Relaxed structures from a DFT study of these cases:
- a 2-atom In cluster on bare ZrN(100)
- a single In adatom on bare ZrN(100)
- a 3-atom In cluster on bare ZrN(100)
- a 4-atom In cluster on bare ZrN(100)
- a 5-atom In cluster on bare ZrN(100)
- a 6-atom In cluster on bare ZrN(100)

They can include metastable forms and reference structures, such as a clean host or a free molecule. Learned potentials proposed many of the starting structures, and made any amorphous part.

A slab (In5N52Zr52), relaxed in RPBE with the first 52 atoms held:
109
Lattice="11.6696 0 0 0 11.6696 0 0 0 25.4" pbc="T T F"
N 0 0 2
Zr 2.244 0.449 2
N 4.488 0.898 2
Zr 6.732 1.346 2
N 8.977 1.795 2
Zr 11.221 2.244 2
N 1.795 2.693 2
Zr 4.04 3.142 2
N 6.284 3.591 2
Zr 8.528 4.04 2
N 10.772 4.488 2
Zr 1.346 4.937 2
N 3.591 5.386 2
Zr 5.835 5.835 2
N 8.079 6.284 2
Zr 10.323 6.732 2
N 0.898 7.181 2
Zr 3.142 7.63 2
N 5.386 8.079 2
Zr 7.63 8.528 2
N 9.874 8.977 2
Zr 0.449 9.425 2
N 2.693 9.874 2
Zr 4.937 10.323 2
N 7.181 10.772 2
Zr 9.425 11.221 2
Zr 0 0 4.289
N 2.244 0.449 4.289
Zr 4.488 0.898 4.289
N 6.732 1.346 4.289
Zr 8.977 1.795 4.289
N 11.221 2.244 4.289
Zr 1.795 2.693 4.289
N 4.04 3.142 4.289
Zr 6.284 3.591 4.289
N 8.528 4.04 4.289
Zr 10.772 4.488 4.289
N 1.346 4.937 4.289
Zr 3.591 5.386 4.289
N 5.835 5.835 4.289
Zr 8.079 6.284 4.289
N 10.323 6.732 4.289
Zr 0.898 7.181 4.289
N 3.142 7.63 4.289
Zr 5.386 8.079 4.289
N 7.63 8.528 4.289
Zr 9.874 8.977 4.289
N 0.449 9.425 4.289
Zr 2.693 9.874 4.289
N 4.937 10.323 4.289
Zr 7.181 10.772 4.289
N 9.425 11.221 4.289
Zr 2.252 0.444 6.62
Zr 6.724 1.354 6.61
N 8.978 1.797 6.637
Zr 11.228 2.252 6.61
Zr 4.037 3.141 6.622
Zr 8.533 4.047 6.62
Zr 1.346 4.939 6.622
Zr 5.835 5.833 6.622
Zr 10.319 6.725 6.62
Zr 3.144 7.631 6.622
Zr 7.622 8.52 6.61
N 9.873 8.975 6.637
Zr 0.457 9.418 6.61
Zr 4.929 10.328 6.62
N 7.179 10.774 6.637
Zr 9.425 11.221 6.601
N 0.002 11.668 6.637
N 4.487 0.906 6.678
N 1.799 2.695 6.679
N 6.282 3.595 6.679
N 10.78 4.49 6.678
N 3.591 5.386 6.681
N 8.071 6.283 6.678
N 0.9 7.177 6.679
N 5.382 8.077 6.679
N 2.694 9.866 6.678
Zr 8.992 1.79 8.828
Zr 9.859 8.982 8.828
Zr 7.187 10.787 8.828
Zr 11.664 11.655 8.828
Zr 4.494 0.877 8.926
Zr 1.767 2.644 8.908
N 4.037 3.171 8.867
Zr 6.333 3.562 8.908
Zr 10.751 4.482 8.926
N 1.375 4.94 8.866
N 5.806 5.832 8.866
Zr 8.1 6.29 8.926
Zr 0.848 7.21 8.908
N 3.145 7.602 8.866
Zr 5.415 8.129 8.908
Zr 2.687 9.895 8.926
N 2.227 0.428 8.979
N 6.758 1.344 8.961
N 11.218 2.218 8.961
N 8.549 4.023 8.979
Zr 3.591 5.386 8.988
N 10.302 6.749 8.979
N 7.633 8.554 8.961
N 0.423 9.428 8.961
N 4.954 10.344 8.979
N 9.425 11.221 8.989
In 4.085 2.915 11.407
In 1.12 4.891 11.407
In 6.062 5.881 11.407
In 3.096 7.857 11.408
In 3.591 5.385 13.169

A slab (In5N52Zr52), relaxed in PBEsol with the first 52 atoms held:
109
Lattice="11.6696 0 0 0 11.6696 0 0 0 25.4" pbc="T T F"
N 0 0 2
Zr 2.244 0.449 2
N 4.488 0.898 2
Zr 6.732 1.346 2
N 8.977 1.795 2
Zr 11.221 2.244 2
N 1.795 2.693 2
Zr 4.04 3.142 2
N 6.284 3.591 2
Zr 8.528 4.04 2
N 10.772 4.488 2
Zr 1.346 4.937 2
N 3.591 5.386 2
Zr 5.835 5.835 2
N 8.079 6.284 2
Zr 10.323 6.732 2
N 0.898 7.181 2
Zr 3.142 7.63 2
N 5.386 8.079 2
Zr 7.63 8.528 2
N 9.874 8.977 2
Zr 0.449 9.425 2
N 2.693 9.874 2
Zr 4.937 10.323 2
N 7.181 10.772 2
Zr 9.425 11.221 2
Zr 0 0 4.289
N 2.244 0.449 4.289
Zr 4.488 0.898 4.289
N 6.732 1.346 4.289
Zr 8.977 1.795 4.289
N 11.221 2.244 4.289
Zr 1.795 2.693 4.289
N 4.04 3.142 4.289
Zr 6.284 3.591 4.289
N 8.528 4.04 4.289
Zr 10.772 4.488 4.289
N 1.346 4.937 4.289
Zr 3.591 5.386 4.289
N 5.835 5.835 4.289
Zr 8.079 6.284 4.289
N 10.323 6.732 4.289
Zr 0.898 7.181 4.289
N 3.142 7.63 4.289
Zr 5.386 8.079 4.289
N 7.63 8.528 4.289
Zr 9.874 8.977 4.289
N 0.449 9.425 4.289
Zr 2.693 9.874 4.289
N 4.937 10.323 4.289
Zr 7.181 10.772 4.289
N 9.425 11.221 4.289
Zr 6.723 1.354 6.548
Zr 11.228 2.253 6.548
Zr 7.623 8.519 6.548
Zr 0.458 9.418 6.548
Zr 9.425 11.221 6.54
Zr 2.252 0.445 6.558
N 4.487 0.904 6.615
N 8.978 1.797 6.58
N 1.798 2.694 6.613
Zr 4.038 3.14 6.562
N 6.282 3.594 6.613
Zr 8.531 4.047 6.558
N 10.778 4.489 6.615
Zr 1.345 4.939 6.562
N 3.591 5.386 6.606
Zr 5.837 5.833 6.562
N 8.073 6.283 6.615
Zr 10.319 6.725 6.558
N 0.899 7.179 6.613
Zr 3.143 7.632 6.562
N 5.383 8.078 6.613
N 9.873 8.975 6.58
N 2.694 9.868 6.615
Zr 4.929 10.327 6.558
N 7.18 10.774 6.58
N 0.001 11.668 6.58
Zr 8.992 1.791 8.727
Zr 9.858 8.981 8.727
Zr 7.186 10.788 8.727
Zr 11.665 11.654 8.727
Zr 4.495 0.87 8.811
N 6.762 1.341 8.846
N 11.216 2.215 8.846
Zr 1.763 2.636 8.798
N 4.036 3.174 8.756
Zr 6.341 3.558 8.798
Zr 10.745 4.482 8.811
N 1.378 4.941 8.756
N 5.803 5.832 8.756
Zr 8.106 6.29 8.811
Zr 0.841 7.214 8.798
N 3.145 7.598 8.756
Zr 5.419 8.136 8.798
N 7.635 8.557 8.846
N 0.419 9.431 8.846
Zr 2.687 9.902 8.811
N 2.226 0.426 8.865
N 8.551 4.021 8.865
Zr 3.591 5.386 8.854
N 10.3 6.751 8.865
N 4.956 10.346 8.865
N 9.425 11.221 8.867
In 4.072 2.983 11.144
In 1.187 4.904 11.144
In 5.994 5.867 11.145
In 3.109 7.789 11.144
In 3.591 5.386 12.855

A slab (In6N52Zr52), relaxed in r2SCAN+rVV10 with the first 52 atoms held:
110
Lattice="11.6696 0 0 0 11.6696 0 0 0 25.4" pbc="T T F"
N 0 0 2
Zr 2.244 0.449 2
N 4.488 0.898 2
Zr 6.732 1.346 2
N 8.977 1.795 2
Zr 11.221 2.244 2
N 1.795 2.693 2
Zr 4.04 3.142 2
N 6.284 3.591 2
Zr 8.528 4.04 2
N 10.772 4.488 2
Zr 1.346 4.937 2
N 3.591 5.386 2
Zr 5.835 5.835 2
N 8.079 6.284 2
Zr 10.323 6.732 2
N 0.898 7.181 2
Zr 3.142 7.63 2
N 5.386 8.079 2
Zr 7.63 8.528 2
N 9.874 8.977 2
Zr 0.449 9.425 2
N 2.693 9.874 2
Zr 4.937 10.323 2
N 7.181 10.772 2
Zr 9.425 11.221 2
Zr 0 0 4.289
N 2.244 0.449 4.289
Zr 4.488 0.898 4.289
N 6.732 1.346 4.289
Zr 8.977 1.795 4.289
N 11.221 2.244 4.289
Zr 1.795 2.693 4.289
N 4.04 3.142 4.289
Zr 6.284 3.591 4.289
N 8.528 4.04 4.289
Zr 10.772 4.488 4.289
N 1.346 4.937 4.289
Zr 3.591 5.386 4.289
N 5.835 5.835 4.289
Zr 8.079 6.284 4.289
N 10.323 6.732 4.289
Zr 0.898 7.181 4.289
N 3.142 7.63 4.289
Zr 5.386 8.079 4.289
N 7.63 8.528 4.289
Zr 9.874 8.977 4.289
N 0.449 9.425 4.289
Zr 2.693 9.874 4.289
N 4.937 10.323 4.289
Zr 7.181 10.772 4.289
N 9.425 11.221 4.289
Zr 2.238 0.455 6.561
N 4.487 0.901 6.641
Zr 6.733 1.341 6.576
N 8.969 1.793 6.649
Zr 11.219 2.237 6.579
Zr 4.032 3.154 6.586
Zr 8.521 4.034 6.564
N 10.77 4.488 6.614
Zr 1.356 4.936 6.572
Zr 5.826 5.836 6.572
N 8.081 6.284 6.614
Zr 10.329 6.738 6.564
Zr 3.149 7.617 6.586
Zr 7.632 8.535 6.579
N 9.882 8.979 6.649
Zr 0.449 9.43 6.576
N 2.694 9.871 6.641
Zr 4.944 10.317 6.561
Zr 9.425 11.221 6.573
N 1.795 2.694 6.657
N 6.28 3.591 6.652
N 3.591 5.386 6.67
N 0.901 7.181 6.652
N 5.386 8.078 6.657
N 7.181 10.774 6.658
N 0.001 11.667 6.658
N 2.24 0.448 8.78
N 6.718 1.352 8.776
N 4.046 3.129 8.789
Zr 10.758 4.481 8.777
Zr 8.093 6.291 8.777
N 3.135 7.643 8.789
N 0.463 9.42 8.776
N 4.941 10.324 8.78
Zr 11.64 0.025 8.877
Zr 4.483 0.896 8.873
Zr 8.988 1.8 8.857
N 11.184 2.257 8.913
Zr 1.756 2.71 8.88
Zr 6.304 3.633 8.858
N 8.527 4.061 8.882
N 1.319 4.93 8.87
Zr 3.591 5.386 8.94
N 5.863 5.842 8.87
N 10.324 6.711 8.882
Zr 0.877 7.139 8.858
Zr 5.426 8.062 8.88
N 7.667 8.515 8.913
Zr 9.863 8.972 8.857
Zr 2.698 9.876 8.873
Zr 7.211 10.747 8.877
N 9.425 11.221 8.861
In 2.265 0.436 11.215
In 6.753 1.367 11.186
In 4.052 3.173 11.212
In 3.129 7.6 11.21
In 0.427 9.405 11.186
In 4.917 10.336 11.215

A slab (In6N52Zr52), relaxed in r2SCAN+rVV10 with the first 52 atoms held:
110
Lattice="11.6696 0 0 0 11.6696 0 0 0 25.4" pbc="T T F"
N 0 0 2
Zr 2.244 0.449 2
N 4.488 0.898 2
Zr 6.732 1.346 2
N 8.977 1.795 2
Zr 11.221 2.244 2
N 1.795 2.693 2
Zr 4.04 3.142 2
N 6.284 3.591 2
Zr 8.528 4.04 2
N 10.772 4.488 2
Zr 1.346 4.937 2
N 3.591 5.386 2
Zr 5.835 5.835 2
N 8.079 6.284 2
Zr 10.323 6.732 2
N 0.898 7.181 2
Zr 3.142 7.63 2
N 5.386 8.079 2
Zr 7.63 8.528 2
N 9.874 8.977 2
Zr 0.449 9.425 2
N 2.693 9.874 2
Zr 4.937 10.323 2
N 7.181 10.772 2
Zr 9.425 11.221 2
Zr 0 0 4.289
N 2.244 0.449 4.289
Zr 4.488 0.898 4.289
N 6.732 1.346 4.289
Zr 8.977 1.795 4.289
N 11.221 2.244 4.289
Zr 1.795 2.693 4.289
N 4.04 3.142 4.289
Zr 6.284 3.591 4.289
N 8.528 4.04 4.289
Zr 10.772 4.488 4.289
N 1.346 4.937 4.289
Zr 3.591 5.386 4.289
N 5.835 5.835 4.289
Zr 8.079 6.284 4.289
N 10.323 6.732 4.289
Zr 0.898 7.181 4.289
N 3.142 7.63 4.289
Zr 5.386 8.079 4.289
N 7.63 8.528 4.289
Zr 9.874 8.977 4.289
N 0.449 9.425 4.289
Zr 2.693 9.874 4.289
N 4.937 10.323 4.289
Zr 7.181 10.772 4.289
N 9.425 11.221 4.289
Zr 2.233 0.447 6.581
N 4.482 0.898 6.615
Zr 6.729 1.358 6.565
N 8.976 1.799 6.619
Zr 11.225 2.239 6.575
Zr 4.029 3.143 6.562
Zr 8.528 4.055 6.568
Zr 1.348 4.933 6.576
N 3.596 5.386 6.643
Zr 5.843 5.838 6.599
Zr 10.318 6.737 6.581
Zr 3.146 7.625 6.578
Zr 7.633 8.519 6.57
N 9.877 8.976 6.646
Zr 0.454 9.424 6.586
Zr 4.929 10.316 6.569
N 7.183 10.774 6.614
Zr 9.435 11.216 6.562
N 1.792 2.693 6.659
N 6.281 3.598 6.65
N 10.771 4.49 6.656
N 8.082 6.286 6.663
N 0.9 7.18 6.652
N 5.386 8.077 6.651
N 2.693 9.869 6.667
N 0 11.662 6.659
Zr 4.486 0.903 8.778
Zr 8.969 1.786 8.778
N 4.04 3.11 8.835
N 8.531 4.017 8.849
N 1.337 4.959 8.788
N 5.828 5.838 8.781
N 10.365 6.739 8.781
N 3.134 7.623 8.793
N 0.478 9.395 8.789
Zr 7.169 10.792 8.772
Zr 11.653 0.014 8.883
N 2.252 0.458 8.905
N 6.729 1.354 8.926
N 11.192 2.219 8.894
Zr 1.79 2.665 8.879
Zr 6.292 3.568 8.856
Zr 10.751 4.454 8.865
Zr 3.607 5.313 8.873
Zr 8.084 6.295 8.94
Zr 0.905 7.181 8.923
Zr 5.423 8.106 8.883
N 7.626 8.57 8.856
Zr 9.821 9.011 8.862
Zr 2.718 9.905 8.878
N 4.949 10.347 8.887
N 9.388 11.234 8.855
In 5.894 5.737 11.167
In 10.187 6.764 11.224
In 3.398 7.514 11.237
In 0.192 9.622 11.243
In 1.386 4.771 11.272
In 1.018 7.314 12.88

A slab (In6N52Zr52), relaxed in r2SCAN+rVV10 with the first 52 atoms held:
110
Lattice="11.6696 0 0 0 11.6696 0 0 0 25.4" pbc="T T F"
N 0 0 2
Zr 2.244 0.449 2
N 4.488 0.898 2
Zr 6.732 1.346 2
N 8.977 1.795 2
Zr 11.221 2.244 2
N 1.795 2.693 2
Zr 4.04 3.142 2
N 6.284 3.591 2
Zr 8.528 4.04 2
N 10.772 4.488 2
Zr 1.346 4.937 2
N 3.591 5.386 2
Zr 5.835 5.835 2
N 8.079 6.284 2
Zr 10.323 6.732 2
N 0.898 7.181 2
Zr 3.142 7.63 2
N 5.386 8.079 2
Zr 7.63 8.528 2
N 9.874 8.977 2
Zr 0.449 9.425 2
N 2.693 9.874 2
Zr 4.937 10.323 2
N 7.181 10.772 2
Zr 9.425 11.221 2
Zr 0 0 4.289
N 2.244 0.449 4.289
Zr 4.488 0.898 4.289
N 6.732 1.346 4.289
Zr 8.977 1.795 4.289
N 11.221 2.244 4.289
Zr 1.795 2.693 4.289
N 4.04 3.142 4.289
Zr 6.284 3.591 4.289
N 8.528 4.04 4.289
Zr 10.772 4.488 4.289
N 1.346 4.937 4.289
Zr 3.591 5.386 4.289
N 5.835 5.835 4.289
Zr 8.079 6.284 4.289
N 10.323 6.732 4.289
Zr 0.898 7.181 4.289
N 3.142 7.63 4.289
Zr 5.386 8.079 4.289
N 7.63 8.528 4.289
Zr 9.874 8.977 4.289
N 0.449 9.425 4.289
Zr 2.693 9.874 4.289
N 4.937 10.323 4.289
Zr 7.181 10.772 4.289
N 9.425 11.221 4.289
Zr 2.241 0.445 6.567
Zr 6.726 1.355 6.569
Zr 11.216 2.241 6.576
N 1.796 2.689 6.649
Zr 4.045 3.13 6.585
Zr 8.524 4.042 6.581
N 10.778 4.495 6.613
Zr 1.36 4.931 6.568
Zr 5.836 5.833 6.569
N 8.078 6.293 6.649
Zr 10.322 6.741 6.566
N 0.905 7.176 6.612
Zr 3.153 7.626 6.574
Zr 7.629 8.528 6.568
N 9.872 8.981 6.649
Zr 0.454 9.427 6.577
Zr 4.929 10.33 6.565
N 7.182 10.777 6.639
Zr 9.427 11.227 6.579
N 11.666 0 6.653
N 4.481 0.896 6.662
N 8.971 1.795 6.659
N 6.283 3.591 6.653
N 3.597 5.374 6.653
N 5.389 8.082 6.654
N 2.697 9.872 6.654
N 2.217 0.439 8.842
N 6.707 1.346 8.783
Zr 1.762 2.689 8.842
N 4.045 3.107 8.777
Zr 10.773 4.499 8.777
N 5.843 5.843 8.84
Zr 0.912 7.175 8.777
N 7.632 8.55 8.774
N 4.945 10.336 8.774
N 9.414 11.221 8.782
Zr 0.014 -0.001 8.86
Zr 4.453 0.882 8.933
Zr 8.996 1.841 8.88
N 11.229 2.266 8.899
Zr 6.313 3.63 8.874
N 8.543 4.077 8.911
N 1.332 4.938 8.87
Zr 3.595 5.397 8.872
Zr 8.091 6.276 8.855
N 10.351 6.733 8.879
N 3.139 7.593 8.896
Zr 5.37 8.045 8.867
Zr 9.92 8.958 8.855
N 0.468 9.409 8.903
Zr 2.674 9.858 8.853
Zr 7.181 10.776 8.872
In 6.772 1.34 11.243
In 4.05 3.35 11.18
In 7.686 8.48 11.196
In 5.03 10.167 11.236
In 9.46 11.211 11.2
In 3.961 0.8 12.623

A slab (In6N52Zr52), relaxed in RPBE with the first 52 atoms held:
110
Lattice="11.6696 0 0 0 11.6696 0 0 0 25.4" pbc="T T F"
N 0 0 2
Zr 2.244 0.449 2
N 4.488 0.898 2
Zr 6.732 1.346 2
N 8.977 1.795 2
Zr 11.221 2.244 2
N 1.795 2.693 2
Zr 4.04 3.142 2
N 6.284 3.591 2
Zr 8.528 4.04 2
N 10.772 4.488 2
Zr 1.346 4.937 2
N 3.591 5.386 2
Zr 5.835 5.835 2
N 8.079 6.284 2
Zr 10.323 6.732 2
N 0.898 7.181 2
Zr 3.142 7.63 2
N 5.386 8.079 2
Zr 7.63 8.528 2
N 9.874 8.977 2
Zr 0.449 9.425 2
N 2.693 9.874 2
Zr 4.937 10.323 2
N 7.181 10.772 2
Zr 9.425 11.221 2
Zr 0 0 4.289
N 2.244 0.449 4.289
Zr 4.488 0.898 4.289
N 6.732 1.346 4.289
Zr 8.977 1.795 4.289
N 11.221 2.244 4.289
Zr 1.795 2.693 4.289
N 4.04 3.142 4.289
Zr 6.284 3.591 4.289
N 8.528 4.04 4.289
Zr 10.772 4.488 4.289
N 1.346 4.937 4.289
Zr 3.591 5.386 4.289
N 5.835 5.835 4.289
Zr 8.079 6.284 4.289
N 10.323 6.732 4.289
Zr 0.898 7.181 4.289
N 3.142 7.63 4.289
Zr 5.386 8.079 4.289
N 7.63 8.528 4.289
Zr 9.874 8.977 4.289
N 0.449 9.425 4.289
Zr 2.693 9.874 4.289
N 4.937 10.323 4.289
Zr 7.181 10.772 4.289
N 9.425 11.221 4.289
Zr 2.241 0.452 6.605
Zr 6.732 1.343 6.619
Zr 11.219 2.239 6.619
Zr 4.034 3.151 6.628
Zr 8.522 4.035 6.604
N 10.769 4.489 6.634
Zr 1.351 4.936 6.611
Zr 5.83 5.835 6.611
N 8.082 6.284 6.634
Zr 10.329 6.737 6.604
Zr 3.147 7.621 6.628
Zr 7.632 8.534 6.619
Zr 0.45 9.429 6.619
Zr 4.94 10.32 6.605
Zr 9.425 11.221 6.612
N 4.487 0.9 6.678
N 8.969 1.793 6.667
N 1.798 2.692 6.678
N 6.28 3.588 6.678
N 3.591 5.386 6.681
N 0.901 7.184 6.678
N 5.384 8.08 6.678
N 9.882 8.979 6.667
N 2.694 9.872 6.678
N 7.178 10.775 6.679
N 0.004 11.667 6.679
Zr 10.758 4.482 8.825
Zr 8.092 6.29 8.825
Zr 11.641 0.021 8.914
N 2.238 0.45 8.868
Zr 4.484 0.898 8.934
N 6.724 1.349 8.87
Zr 8.992 1.801 8.893
Zr 1.757 2.713 8.917
N 4.043 3.136 8.887
Zr 6.305 3.628 8.902
Zr 3.591 5.386 8.949
Zr 0.876 7.144 8.902
N 3.139 7.637 8.888
Zr 5.424 8.06 8.917
Zr 9.858 8.972 8.893
N 0.457 9.423 8.87
Zr 2.698 9.875 8.934
N 4.943 10.322 8.868
Zr 7.21 10.752 8.913
N 9.425 11.221 8.944
N 11.192 2.255 8.996
N 8.528 4.058 8.964
N 1.321 4.932 8.952
N 5.861 5.84 8.951
N 10.323 6.714 8.964
N 7.659 8.517 8.996
In 2.245 0.454 11.425
In 6.798 1.376 11.394
In 4.036 3.232 11.427
In 3.146 7.539 11.429
In 0.385 9.396 11.394
In 4.935 10.319 11.427

A slab (In6N52Zr52), relaxed in PBEsol with the first 52 atoms held:
110
Lattice="11.6696 0 0 0 11.6696 0 0 0 25.4" pbc="T T F"
N 0 0 2
Zr 2.244 0.449 2
N 4.488 0.898 2
Zr 6.732 1.346 2
N 8.977 1.795 2
Zr 11.221 2.244 2
N 1.795 2.693 2
Zr 4.04 3.142 2
N 6.284 3.591 2
Zr 8.528 4.04 2
N 10.772 4.488 2
Zr 1.346 4.937 2
N 3.591 5.386 2
Zr 5.835 5.835 2
N 8.079 6.284 2
Zr 10.323 6.732 2
N 0.898 7.181 2
Zr 3.142 7.63 2
N 5.386 8.079 2
Zr 7.63 8.528 2
N 9.874 8.977 2
Zr 0.449 9.425 2
N 2.693 9.874 2
Zr 4.937 10.323 2
N 7.181 10.772 2
Zr 9.425 11.221 2
Zr 0 0 4.289
N 2.244 0.449 4.289
Zr 4.488 0.898 4.289
N 6.732 1.346 4.289
Zr 8.977 1.795 4.289
N 11.221 2.244 4.289
Zr 1.795 2.693 4.289
N 4.04 3.142 4.289
Zr 6.284 3.591 4.289
N 8.528 4.04 4.289
Zr 10.772 4.488 4.289
N 1.346 4.937 4.289
Zr 3.591 5.386 4.289
N 5.835 5.835 4.289
Zr 8.079 6.284 4.289
N 10.323 6.732 4.289
Zr 0.898 7.181 4.289
N 3.142 7.63 4.289
Zr 5.386 8.079 4.289
N 7.63 8.528 4.289
Zr 9.874 8.977 4.289
N 0.449 9.425 4.289
Zr 2.693 9.874 4.289
N 4.937 10.323 4.289
Zr 7.181 10.772 4.289
N 9.425 11.221 4.289
Zr 2.237 0.454 6.546
Zr 8.522 4.034 6.544
Zr 10.329 6.738 6.544
Zr 4.944 10.318 6.546
N 4.488 0.901 6.599
Zr 6.733 1.343 6.559
N 8.97 1.793 6.609
Zr 11.218 2.239 6.558
N 1.796 2.695 6.614
Zr 4.034 3.153 6.567
N 6.282 3.589 6.613
N 10.769 4.489 6.58
Zr 1.353 4.938 6.553
N 3.591 5.386 6.623
Zr 5.829 5.835 6.553
N 8.082 6.283 6.58
N 0.9 7.183 6.613
Zr 3.148 7.619 6.568
N 5.386 8.077 6.614
Zr 7.633 8.534 6.558
N 9.881 8.979 6.609
Zr 0.448 9.429 6.559
N 2.694 9.871 6.599
N 7.181 10.774 6.615
Zr 9.425 11.221 6.554
N 0.001 11.668 6.615
Zr 10.758 4.482 8.728
Zr 8.092 6.29 8.728
Zr 11.636 0.025 8.807
N 2.237 0.449 8.756
Zr 4.482 0.898 8.802
N 6.72 1.349 8.759
Zr 8.991 1.799 8.792
Zr 1.752 2.714 8.809
N 4.043 3.132 8.772
Zr 6.306 3.632 8.796
N 8.528 4.059 8.849
N 1.317 4.932 8.842
Zr 3.591 5.386 8.849
N 5.865 5.84 8.842
N 10.323 6.713 8.849
Zr 0.875 7.14 8.796
N 3.139 7.64 8.772
Zr 5.429 8.058 8.809
Zr 9.86 8.973 8.792
N 0.462 9.423 8.759
Zr 2.699 9.874 8.802
N 4.944 10.323 8.756
Zr 7.215 10.747 8.807
N 9.425 11.221 8.837
N 11.186 2.258 8.876
N 7.665 8.514 8.876
In 2.267 0.436 11.159
In 6.739 1.359 11.152
In 4.04 3.173 11.173
In 3.142 7.599 11.174
In 0.442 9.413 11.152
In 4.915 10.335 11.158

A slab (In6N52Zr52), relaxed in RPBE with the first 52 atoms held:
110
Lattice="11.6696 0 0 0 11.6696 0 0 0 25.4" pbc="T T F"
N 0 0 2
Zr 2.244 0.449 2
N 4.488 0.898 2
Zr 6.732 1.346 2
N 8.977 1.795 2
Zr 11.221 2.244 2
N 1.795 2.693 2
Zr 4.04 3.142 2
N 6.284 3.591 2
Zr 8.528 4.04 2
N 10.772 4.488 2
Zr 1.346 4.937 2
N 3.591 5.386 2
Zr 5.835 5.835 2
N 8.079 6.284 2
Zr 10.323 6.732 2
N 0.898 7.181 2
Zr 3.142 7.63 2
N 5.386 8.079 2
Zr 7.63 8.528 2
N 9.874 8.977 2
Zr 0.449 9.425 2
N 2.693 9.874 2
Zr 4.937 10.323 2
N 7.181 10.772 2
Zr 9.425 11.221 2
Zr 0 0 4.289
N 2.244 0.449 4.289
Zr 4.488 0.898 4.289
N 6.732 1.346 4.289
Zr 8.977 1.795 4.289
N 11.221 2.244 4.289
Zr 1.795 2.693 4.289
N 4.04 3.142 4.289
Zr 6.284 3.591 4.289
N 8.528 4.04 4.289
Zr 10.772 4.488 4.289
N 1.346 4.937 4.289
Zr 3.591 5.386 4.289
N 5.835 5.835 4.289
Zr 8.079 6.284 4.289
N 10.323 6.732 4.289
Zr 0.898 7.181 4.289
N 3.142 7.63 4.289
Zr 5.386 8.079 4.289
N 7.63 8.528 4.289
Zr 9.874 8.977 4.289
N 0.449 9.425 4.289
Zr 2.693 9.874 4.289
N 4.937 10.323 4.289
Zr 7.181 10.772 4.289
N 9.425 11.221 4.289
Zr 2.235 0.449 6.621
N 4.484 0.899 6.637
Zr 6.73 1.355 6.601
N 8.977 1.798 6.64
Zr 11.225 2.239 6.615
Zr 4.03 3.143 6.605
Zr 8.53 4.051 6.607
Zr 1.348 4.935 6.62
Zr 5.841 5.838 6.648
Zr 10.319 6.737 6.626
Zr 3.143 7.626 6.621
Zr 7.631 8.521 6.612
Zr 0.454 9.424 6.629
Zr 4.93 10.317 6.61
N 7.183 10.773 6.636
Zr 9.434 11.215 6.604
N 1.792 2.696 6.679
N 6.282 3.598 6.672
N 10.773 4.491 6.681
N 3.595 5.387 6.678
N 8.082 6.285 6.679
N 0.899 7.18 6.687
N 5.384 8.076 6.679
N 9.877 8.975 6.676
N 2.691 9.868 6.685
N 0.001 11.661 6.68
Zr 4.487 0.904 8.829
Zr 8.971 1.784 8.828
Zr 7.169 10.791 8.823
Zr 11.656 0.016 8.928
Zr 1.791 2.665 8.923
N 4.042 3.115 8.925
Zr 6.295 3.565 8.897
N 8.532 4.017 8.934
Zr 10.752 4.451 8.912
N 1.339 4.954 8.878
Zr 3.605 5.322 8.931
N 5.832 5.838 8.885
N 10.356 6.737 8.873
N 3.132 7.626 8.876
Zr 5.416 8.107 8.934
N 7.624 8.564 8.946
Zr 9.824 9.011 8.914
N 0.473 9.401 8.876
Zr 2.718 9.911 8.917
N 9.394 11.231 8.945
N 2.253 0.458 8.992
N 6.731 1.352 9.002
N 11.196 2.221 8.98
Zr 8.086 6.293 8.969
Zr 0.901 7.182 8.985
N 4.947 10.346 8.972
In 5.94 5.712 11.369
In 10.121 6.742 11.41
In 3.386 7.57 11.425
In 0.198 9.67 11.441
In 1.392 4.715 11.472
In 0.978 7.295 13.211
